Relaxed structures: amorphous Co44Fe44B12

A learned potential made each cell by melting and quenching, and DFT then relaxed it at 0 K.

A cell of the glass, with its volume free (12 B, 44 Co and 44 Fe atoms), relaxed in r2SCAN:
100
Lattice="10.2559 0 0 0 10.2559 0 0 0 10.2559" pbc="T T T"
Fe 4.336 0.507 0.055
Co 2.407 8.878 0.095
Co 7.21 4.69 0.213
Fe 4.357 2.901 0.282
Fe 4.813 5.444 0.318
Co 8.532 7.834 0.332
Fe 6.994 1.912 0.4
B 0.684 10.024 0.378
Co 9.467 3.654 0.802
Co 2.218 1.007 1.003
Co 0.621 7.443 1.171
B 5.535 9.281 1.194
Fe 6.536 7.264 1.363
B 9.649 9.262 1.366
Fe 7.558 9.682 1.735
Fe 9.867 1.146 1.761
B 7.781 3.724 1.928
Co 1.289 2.866 1.965
Fe 0.914 5.316 1.991
Fe 8.484 5.73 2.037
Fe 3.168 7.172 2.013
Fe 5.731 3.589 2.142
Fe 3.268 4.517 2.058
Co 3.664 9.632 2.06
Fe 5.674 0.889 2.224
Fe 1.27 9.297 2.356
Co 7.816 1.935 2.744
Fe 3.71 2.174 2.737
Co 5.287 5.832 2.827
Co 9.344 7.862 2.883
Fe 5.5 8.453 3.108
B 1.183 7.415 3.328
Fe 9.454 3.767 3.378
Co 9.058 10.041 3.506
B 7.574 8.573 3.598
Co 2.113 0.75 3.658
Co 7.228 4.159 3.99
Fe 2.478 5.805 4.018
Co 10.11 5.953 4.01
Co 7.372 6.583 4.034
Fe 1.745 3.47 4.1
Co 4.419 0.019 4.188
Fe 10.245 1.667 4.184
Fe 3.047 8.274 4.255
Fe 6.952 0.221 4.441
Co 5.812 2.238 4.416
Fe 4.399 4.172 4.432
B 8.129 2.106 4.697
Fe 0.72 9.428 4.709
Co 5.179 6.359 5.114
Co 3.429 1.902 5.171
Co 6.297 8.424 5.225
Fe 8.848 8.105 5.449
Fe 1.185 7.309 5.708
Co 8.739 5.471 5.788
Fe 8.948 0.361 5.934
Co 0.749 4.822 5.976
Co 1.218 1.445 6.145
Co 6.547 4.732 6.149
Fe 9.278 3.147 6.173
Co 3.148 6.132 6.24
Co 2.695 9.9 6.166
Co 5.026 0.598 6.269
Fe 2.787 3.787 6.28
Co 4.387 8.244 6.404
Fe 7.189 1.96 6.614
Co 5.037 2.933 6.649
B 4.622 4.878 6.722
Co 7.189 7.085 6.943
Co 0.477 9.269 7.047
Co 6.708 9.692 7.128
Fe 9.86 6.76 7.4
Co 3.489 1.623 7.76
Fe 9.742 1.25 7.893
Co 1.472 2.876 7.938
Fe 1.626 5.625 8.048
Co 2.36 7.981 7.965
Co 7.905 5.101 8.081
B 5.747 8.184 8.146
Fe 8.619 8.931 8.108
Fe 4.467 6.451 8.187
Co 4.201 9.579 8.291
B 7.688 0.688 8.42
Fe 9.932 4.103 8.402
Co 3.538 4.228 8.508
Co 5.772 1.412 8.571
Fe 5.926 3.901 8.603
Fe 1.789 0.271 8.712
Co 8.138 2.691 8.811
B 8.465 6.914 8.82
Co 0.33 8.271 9.249
Co 6.535 6.714 9.337
B 2.625 2.207 9.548
Fe 6.589 9.503 9.664
Fe 0.439 2.036 9.92
Fe 8.99 0.17 9.961
Fe 9.963 5.832 9.987
Fe 2.448 6.371 10.147
Fe 4.555 8.031 10.104
Co 1.736 4.093 10.206

A cell of the glass, with its volume free (12 B, 44 Co and 44 Fe atoms), relaxed in r2SCAN:
100
Lattice="10.2491 0 0 0 10.2491 0 0 0 10.2491" pbc="T T T"
Fe 3.427 1.614 0.071
Co 5.374 3.155 0.208
Co 1.162 3.741 0.156
Fe 5.192 8.675 0.155
Co 5.82 0.792 0.295
Fe 7.615 9.272 0.346
Fe 4.606 6.312 0.894
Co 3.351 3.985 1.027
Co 2.865 7.887 1.104
Fe 0.287 7.715 1.272
B 7.976 5.728 1.358
Co 1.737 5.927 1.393
Co 3.854 10.071 1.441
Co 7.735 3.634 1.464
Fe 1.536 9.828 1.642
Fe 6.741 7.376 1.679
Fe 9.479 0.045 1.765
Fe 9.922 2.608 1.796
Fe 9.815 5.12 1.773
Fe 7.348 1.36 2.048
Fe 2.198 1.814 2.176
Co 5.455 4.244 2.25
Fe 4.786 1.912 2.433
Co 5.942 9.724 2.561
Co 1.55 3.964 2.755
Co 4.453 8.005 2.833
Co 3.389 5.743 2.91
B 5.428 6.203 2.88
Fe 8.864 7.173 2.939
B 3.605 3.69 3.094
B 10.163 8.866 3.116
Fe 7.334 5.292 3.297
Co 1.821 7.917 3.347
Co 9.139 1.438 3.672
Fe 3.539 10.036 3.731
Fe 7.88 9.46 3.844
Fe 1.042 0.245 3.887
Co 9.265 3.99 3.862
Fe 0.77 5.849 3.893
Fe 6.92 2.943 4.005
Fe 6.435 7.334 4.271
Fe 3.228 2.132 4.446
Co 0.868 2.575 4.445
Fe 5.002 4.905 4.531
Fe 5.744 0.907 4.615
Co 2.628 4.542 4.917
Fe 3.598 7.03 4.94
B 7.775 1.22 5.022
Fe 10.179 7.925 4.978
Co 8.833 5.837 5.32
Co 2.225 9.038 5.498
Fe 9.555 10.091 5.539
Fe 5.108 8.994 5.578
Co 6.92 4.607 5.745
Co 9.281 2.214 6.011
Co 0.321 4.354 6.024
Co 7.93 7.81 6.012
Co 1.243 0.924 6.211
Fe 4.662 3.127 6.164
Co 1.533 6.588 6.166
Co 3.71 0.741 6.286
Fe 5.568 6.547 6.419
Fe 7.371 10.035 6.356
Co 2.236 3.053 6.622
Co 6.892 2.265 6.703
B 5.579 0.507 6.919
Co 3.536 5.32 7.025
Co 8.598 4.166 7.363
Fe 3.313 7.766 7.397
Fe 0.67 8.806 7.394
B 2.552 9.73 7.359
Co 9.775 6.53 7.456
Fe 5.766 4.306 7.936
Fe 6.14 8.516 7.851
Co 9.612 0.473 7.956
B 8.567 2.182 7.995
Fe 7.48 6.192 8.008
Fe 2.285 1.295 8.247
Co 0.331 2.688 8.156
Fe 1.134 4.913 8.159
Co 8.478 8.582 8.242
Co 5.007 1.921 8.348
Co 4.363 9.92 8.487
Fe 7.106 0.562 8.57
Fe 3.281 3.53 8.71
Co 5.038 6.601 8.777
Co 7.202 2.97 9.207
Co 1.131 7.384 9.175
B 3.512 7.735 9.463
Fe 2.265 9.47 9.516
B 4.612 4.844 9.647
Co 2.798 5.811 9.565
Fe 9.064 4.405 9.707
B 6.726 7.405 9.707
Co 10.071 9.402 9.893
B 0.408 5.743 10.127
Fe 8.794 6.933 10.108
Fe 0.843 1.367 10.194
Co 8.712 1.512 10.165
Co 6.646 5.307 10.182

A cell of the glass, with its volume free (12 B, 44 Co and 44 Fe atoms), relaxed in r2SCAN:
100
Lattice="10.2383 0 0 0 10.2383 0 0 0 10.2383" pbc="T T T"
Fe 9.119 0.383 0.212
Fe 1.43 0.963 0.225
Fe 9.116 7.973 0.186
B 7.413 9.307 0.25
Co 8.648 5.457 0.342
Co 8.25 3.044 0.528
Fe 1.006 3.655 0.499
Fe 3.031 5.21 0.502
Co 1.697 7.765 0.762
Co 5.491 4.916 1.028
Co 5.556 9.11 1.131
B 4.249 3.316 1.159
Fe 6.937 7.035 1.285
Co 4.799 1.28 1.366
Fe 3.022 9.742 1.379
Fe 7.162 1.018 1.526
Co 10.149 1.902 1.801
Co 2.627 2.278 1.842
Fe 4.032 7.132 1.792
Fe 0.24 9.357 1.957
Fe 9.675 6.936 2.152
Co 1.72 5.816 2.337
Co 7.927 9.056 2.305
Fe 10.042 4.51 2.505
Co 7.752 4.985 2.454
Fe 5.898 3.156 2.724
Co 3.58 4.382 2.747
B 5.745 10.159 2.837
B 1.671 3.694 2.889
Fe 8.36 2.837 3.096
Fe 5.688 5.671 3.203
Co 1.901 8.119 3.184
Fe 1.716 0.589 3.258
Co 3.952 9.117 3.346
Fe 9.381 0.542 3.648
Co 4.382 1.44 3.685
Fe 5.982 8.045 3.65
B 9.415 8.304 3.671
Fe 6.985 1.163 3.977
Co 0.315 2.719 4.086
Fe 3.5 6.483 4.083
Fe 7.961 6.652 4.2
Co 0.406 6.619 4.33
Fe 2.577 2.5 4.616
Fe 4.449 4.155 4.823
Co 0.558 9.203 4.768
Co 7.966 9.29 4.805
Co 7.069 4.124 4.898
Co 9.328 4.721 4.928
Fe 1.784 4.804 4.896
Co 5.499 9.975 4.956
Co 2.93 10.161 5.232
Co 5.751 6.253 5.413
Fe 8.657 2.103 5.547
B 1.969 6.944 5.562
Co 5.76 2.221 5.716
Fe 4.123 8.067 5.689
Fe 0.928 1.144 5.955
B 3.893 1.447 5.995
Fe 9.321 7.57 6.127
Co 0.561 3.456 6.465
Fe 6.763 8.239 6.492
Co 9.39 9.959 6.498
Co 3.358 5.797 6.619
B 8.842 3.758 6.731
Fe 1.786 8.657 6.747
Co 7.097 0.559 6.81
Co 3.136 3.262 6.853
Fe 5.554 4.407 6.879
Fe 7.916 5.644 6.921
Co 0.647 5.969 6.996
Fe 4.899 10.114 7.122
Co 2.765 0.774 7.691
Co 5.495 6.588 7.683
Fe 7.22 3.032 7.75
Fe 4.907 2.137 7.928
Fe 9.106 1.733 8.009
Co 3.973 8.252 8.047
Co 0.5 0.118 8.342
Co 1.227 2.344 8.425
Co 1.909 4.523 8.477
Fe 0.263 7.886 8.464
Fe 8.365 9.375 8.459
Fe 9.589 4.111 8.65
B 9.306 6.153 8.634
Fe 4.326 4.631 8.851
Co 2.493 6.721 8.852
Co 7.571 7.153 8.853
Co 6.022 8.88 8.937
Co 6.846 0.907 9.248
Fe 6.822 4.978 9.243
Fe 2.294 9.212 9.233
Co 4.341 0.288 9.528
Fe 3.264 2.537 9.669
B 9.953 2.251 9.877
Co 5.102 6.835 9.916
Co 0.604 5.904 10.114
B 0.426 9.277 10.1
Fe 5.895 2.821 10.172
B 3.975 8.448 10.186

A cell of the glass, with its volume free (12 B, 44 Co and 44 Fe atoms), relaxed in r2SCAN:
100
Lattice="10.2441 0 0 0 10.2441 0 0 0 10.2441" pbc="T T T"
Co 0.126 4.766 0.102
B 4.112 0.138 0.17
Fe 2.11 0.77 0.394
Fe 5.064 4.846 0.449
Co 10.048 0.786 0.49
Co 5.364 8.847 0.559
Co 2.875 8.576 0.742
Fe 4.226 2.29 0.843
Co 8.955 7.117 0.774
Fe 1.201 6.91 1.131
B 8.667 3.725 1.234
B 5.561 6.827 1.265
Fe 6.439 0.544 1.437
Fe 6.539 3.222 1.387
Co 7.383 5.55 1.424
Co 0.297 2.763 1.588
Co 2.06 4.462 1.676
Fe 9.039 9.66 1.985
Fe 3.525 6.215 2.08
Fe 7.085 8.188 2.132
Co 3.898 0.218 2.205
Co 1.198 9.63 2.178
Co 9.888 5.131 2.301
Fe 8.484 1.879 2.399
Co 4.684 8.173 2.648
Co 2.254 2.027 2.661
Co 4.378 3.775 2.752
Co 9.976 7.68 2.836
B 1.56 6.007 3.013
Co 5.715 5.948 3.137
Co 5.922 1.931 3.292
Co 7.754 3.995 3.294
B 5.564 9.955 3.293
Co 2.27 7.89 3.472
Fe 7.501 0.092 3.629
Fe 7.995 6.405 3.574
Fe 2.153 4.078 3.919
B 8.528 8.63 3.934
Fe 9.946 3.156 4.028
Co 2.046 0.053 4.209
Co 9.94 0.794 4.172
Fe 0.034 5.909 4.41
Fe 3.934 1.982 4.538
Co 6.496 8.283 4.549
Co 4.072 9.471 4.511
Co 4.261 4.99 4.815
Co 4.254 7.214 4.75
Co 6.112 3.833 4.873
Fe 0.345 8.613 4.91
Fe 7.703 2.118 5.025
Fe 2.216 6.151 5.239
Fe 1.602 2.061 5.291
Co 5.965 0.342 5.47
Fe 8.503 4.836 5.559
Fe 8.483 7.447 5.687
Co 0.652 4.186 5.949
Fe 8.495 9.948 5.856
Fe 6.212 6.197 6.002
Co 3.005 3.964 6.301
Fe 2.42 8.377 6.322
Co 0.72 0.192 6.398
Co 5.032 8.526 6.532
Co 3.361 0.269 6.557
Fe 9.486 2.227 6.554
B 3.221 2.159 6.739
Co 5.152 2.316 6.713
Fe 0.278 6.525 6.708
B 5.054 4.405 6.766
Fe 7.133 3.766 7.088
Fe 3.762 6.312 7.348
B 5.289 0.177 7.407
Fe 7.192 1.2 7.472
Fe 9.883 8.599 7.534
Co 7.176 8.874 7.707
Fe 1.517 2.195 7.835
Fe 9.469 4.411 7.826
Fe 7.997 6.401 7.758
Fe 1.604 4.857 8.003
B 5.675 7.297 8.006
Fe 9.31 0.523 8.443
B 8.295 2.679 8.39
Co 5.805 5.324 8.4
Co 3.821 3.776 8.533
Fe 1.685 9.949 8.489
Fe 4.088 9.003 8.623
Fe 3.753 1.386 8.702
Co 2.019 7.567 8.708
Co 10.149 6.546 9.012
Fe 5.962 2.878 9.135
B 8.649 7.949 9.109
Co 5.849 0.487 9.331
Co 10.084 2.713 9.341
Fe 7.851 4.502 9.623
Co 4.434 6.931 9.715
Fe 6.827 7.14 9.828
Fe 2.596 5.575 9.93
Co 2.135 3.106 10.072
Fe 0.24 8.808 10.085
Co 7.863 9.498 10.121
Co 7.903 1.871 10.214
